Relaxed surfaces of Sc4FeAl3 (P4/mmm)

Miller indices refer to the conventional cell with roughly a = 3.2 Å, c = 14.0 Å. A slab's termination, or an adsorbate's site, needn't be the most stable one. Unless it was free, the lattice is the bulk crystal's, which may come from another functional.

A (110) slab (12 Al, 4 Fe and 16 Sc atoms), relaxed in RPBE:
32
Lattice="4.6343 0 0 0 14.0179 0 0 0 21.8514" pbc="T T F"
Sc 0 5.19 7.288
Sc 0 8.828 7.288
Sc 0 1.5 7.414
Sc 0 12.518 7.414
Al 2.317 3.335 7.514
Al 2.317 7.009 7.509
Al 2.317 10.682 7.514
Fe 2.317 0 7.702
Al 0 7.009 9.627
Fe 0 0 9.709
Al 0 3.323 9.675
Al 0 10.695 9.675
Sc 2.317 1.475 9.792
Sc 2.317 12.543 9.792
Sc 2.317 5.157 9.85
Sc 2.317 8.861 9.85
Sc 0 5.157 12.001
Sc 0 8.861 12.001
Fe 2.317 0 12.142
Sc 0 1.475 12.059
Sc 0 12.543 12.059
Al 2.317 3.323 12.176
Al 2.317 7.009 12.225
Al 2.317 10.695 12.176
Fe 0 0 14.15
Al 0 3.335 14.337
Al 0 7.009 14.342
Al 0 10.682 14.337
Sc 2.317 1.5 14.437
Sc 2.317 12.518 14.437
Sc 2.317 5.19 14.563
Sc 2.317 8.828 14.563

A (110) slab with H added as an adsorbate (24 Al, 8 Fe, 1 H and 32 Sc atoms), relaxed in RPBE with the first 32 atoms held:
65
Lattice="9.2685 0 0 0 14.0179 0 0 0 21.8514" pbc="T T F"
Sc 0 5.19 6.038
Sc 4.634 5.19 6.038
Sc 0 8.828 6.038
Sc 4.634 8.828 6.038
Sc 0 1.5 6.164
Sc 4.634 1.5 6.164
Sc 0 12.518 6.164
Sc 4.634 12.518 6.164
Al 2.317 3.335 6.264
Al 6.951 3.335 6.264
Al 2.317 7.009 6.259
Al 6.951 7.009 6.259
Al 2.317 10.682 6.264
Al 6.951 10.682 6.264
Fe 2.317 0 6.452
Fe 6.951 0 6.452
Al 0 3.323 8.425
Al 4.634 3.323 8.425
Al 0 7.009 8.377
Al 4.634 7.009 8.377
Al 0 10.695 8.425
Al 4.634 10.695 8.425
Fe 0 0 8.459
Fe 4.634 0 8.459
Sc 2.317 1.475 8.542
Sc 6.951 1.475 8.542
Sc 2.317 12.543 8.542
Sc 6.951 12.543 8.542
Sc 2.317 5.157 8.6
Sc 6.951 5.157 8.6
Sc 2.317 8.861 8.6
Sc 6.951 8.861 8.6
Sc 9.265 5.168 10.737
Sc 9.265 8.85 10.737
Sc 0 1.478 10.795
Sc 4.63 1.472 10.812
Sc 4.633 5.15 10.75
Sc 4.633 8.867 10.75
Sc 0 12.54 10.795
Sc 4.63 12.546 10.812
Fe 2.309 0 10.893
Fe 6.981 0 10.908
Al 2.311 3.324 10.935
Al 6.953 3.322 10.932
Al 2.311 10.694 10.935
Al 6.953 10.695 10.932
Al 2.325 7.009 10.968
Al 6.942 7.009 10.969
Fe 4.611 0 12.893
Fe 9.233 0 12.937
Al 4.622 3.32 13.091
Al 9.264 3.372 13.068
Al 4.628 7.009 13.103
Al 9.262 7.009 13.106
Al 9.264 10.646 13.068
Al 4.622 10.698 13.091
Sc 2.271 1.48 13.207
Sc 6.977 1.489 13.191
Sc 2.271 12.538 13.207
Sc 6.977 12.529 13.191
Sc 2.316 5.189 13.309
Sc 6.939 5.198 13.316
Sc 2.316 8.829 13.309
Sc 6.939 8.82 13.316
H 1.101 0 14.181

A (110) slab with H added as an adsorbate (24 Al, 8 Fe, 1 H and 32 Sc atoms), relaxed in RPBE with the first 32 atoms held:
65
Lattice="9.2685 0 0 0 14.0179 0 0 0 21.8514" pbc="T T F"
Sc 0 5.19 6.038
Sc 4.634 5.19 6.038
Sc 0 8.828 6.038
Sc 4.634 8.828 6.038
Sc 0 1.5 6.164
Sc 4.634 1.5 6.164
Sc 0 12.518 6.164
Sc 4.634 12.518 6.164
Al 2.317 3.335 6.264
Al 6.951 3.335 6.264
Al 2.317 7.009 6.259
Al 6.951 7.009 6.259
Al 2.317 10.682 6.264
Al 6.951 10.682 6.264
Fe 2.317 0 6.452
Fe 6.951 0 6.452
Al 0 3.323 8.425
Al 4.634 3.323 8.425
Al 0 7.009 8.377
Al 4.634 7.009 8.377
Al 0 10.695 8.425
Al 4.634 10.695 8.425
Fe 0 0 8.459
Fe 4.634 0 8.459
Sc 2.317 1.475 8.542
Sc 6.951 1.475 8.542
Sc 2.317 12.543 8.542
Sc 6.951 12.543 8.542
Sc 2.317 5.157 8.6
Sc 6.951 5.157 8.6
Sc 2.317 8.861 8.6
Sc 6.951 8.861 8.6
Sc 0 5.191 10.725
Sc 0 8.827 10.725
Sc 0 1.499 10.762
Sc 4.634 1.466 10.829
Sc 4.634 5.126 10.763
Sc 4.634 8.892 10.763
Sc 0 12.519 10.762
Sc 4.634 12.552 10.829
Fe 2.273 0 10.912
Fe 6.995 0 10.912
Al 2.309 3.321 10.944
Al 6.96 3.321 10.944
Al 2.309 10.697 10.944
Al 6.96 10.697 10.944
Al 2.35 7.009 10.969
Al 6.919 7.009 10.969
Fe 0 0 12.932
Fe 4.634 0 12.916
Al 0 3.441 13.042
Al 0 10.576 13.042
Al 4.634 3.25 13.114
Al 0 7.009 13.128
Al 4.634 7.009 13.081
Al 4.634 10.768 13.114
Sc 2.191 1.481 13.223
Sc 7.077 1.481 13.223
Sc 2.191 12.537 13.223
Sc 7.077 12.537 13.223
Sc 2.347 5.194 13.315
Sc 6.922 5.194 13.315
Sc 2.347 8.824 13.315
Sc 6.922 8.824 13.315
H 0 0 14.519

A (110) slab with CH3 added as an adsorbate (24 Al, 1 C, 8 Fe, 3 H and 32 Sc atoms), relaxed in RPBE with the first 32 atoms held:
68
Lattice="9.2685 0 0 0 14.0179 0 0 0 21.8514" pbc="T T F"
Sc 0 5.19 6.038
Sc 4.634 5.19 6.038
Sc 0 8.828 6.038
Sc 4.634 8.828 6.038
Sc 0 1.5 6.164
Sc 4.634 1.5 6.164
Sc 0 12.518 6.164
Sc 4.634 12.518 6.164
Al 2.317 3.335 6.264
Al 6.951 3.335 6.264
Al 2.317 7.009 6.259
Al 6.951 7.009 6.259
Al 2.317 10.682 6.264
Al 6.951 10.682 6.264
Fe 2.317 0 6.452
Fe 6.951 0 6.452
Al 0 3.323 8.425
Al 4.634 3.323 8.425
Al 0 7.009 8.377
Al 4.634 7.009 8.377
Al 0 10.695 8.425
Al 4.634 10.695 8.425
Fe 0 0 8.459
Fe 4.634 0 8.459
Sc 2.317 1.475 8.542
Sc 6.951 1.475 8.542
Sc 2.317 12.543 8.542
Sc 6.951 12.543 8.542
Sc 2.317 5.157 8.6
Sc 6.951 5.157 8.6
Sc 2.317 8.861 8.6
Sc 6.951 8.861 8.6
Sc 4.633 5.152 10.748
Sc 9.267 5.169 10.736
Sc 9.267 8.848 10.736
Sc 4.633 8.865 10.748
Sc 0.001 1.48 10.798
Sc 4.631 1.476 10.803
Sc 0.001 12.538 10.798
Sc 4.631 12.542 10.803
Fe 2.286 0 10.903
Fe 6.99 0 10.91
Al 2.31 3.323 10.939
Al 6.958 3.328 10.933
Al 2.31 10.695 10.939
Al 6.958 10.69 10.933
Al 2.325 7.009 10.976
Al 6.942 7.009 10.966
Fe 4.673 0 12.852
Fe 9.214 0 13.006
Al 4.622 3.334 13.086
Al 9.263 3.371 13.068
Al -0.001 7.009 13.104
Al 4.623 7.009 13.102
Al 9.263 10.647 13.068
Al 4.622 10.684 13.086
Sc 2.292 1.474 13.216
Sc 6.962 1.489 13.188
Sc 2.292 12.544 13.216
Sc 6.962 12.529 13.188
Sc 2.315 5.185 13.316
Sc 6.946 5.203 13.314
Sc 2.315 8.833 13.316
Sc 6.946 8.814 13.314
C 1.175 0 14.798
H 0.027 0 14.892
H 1.466 0.879 15.413
H 1.466 13.139 15.413
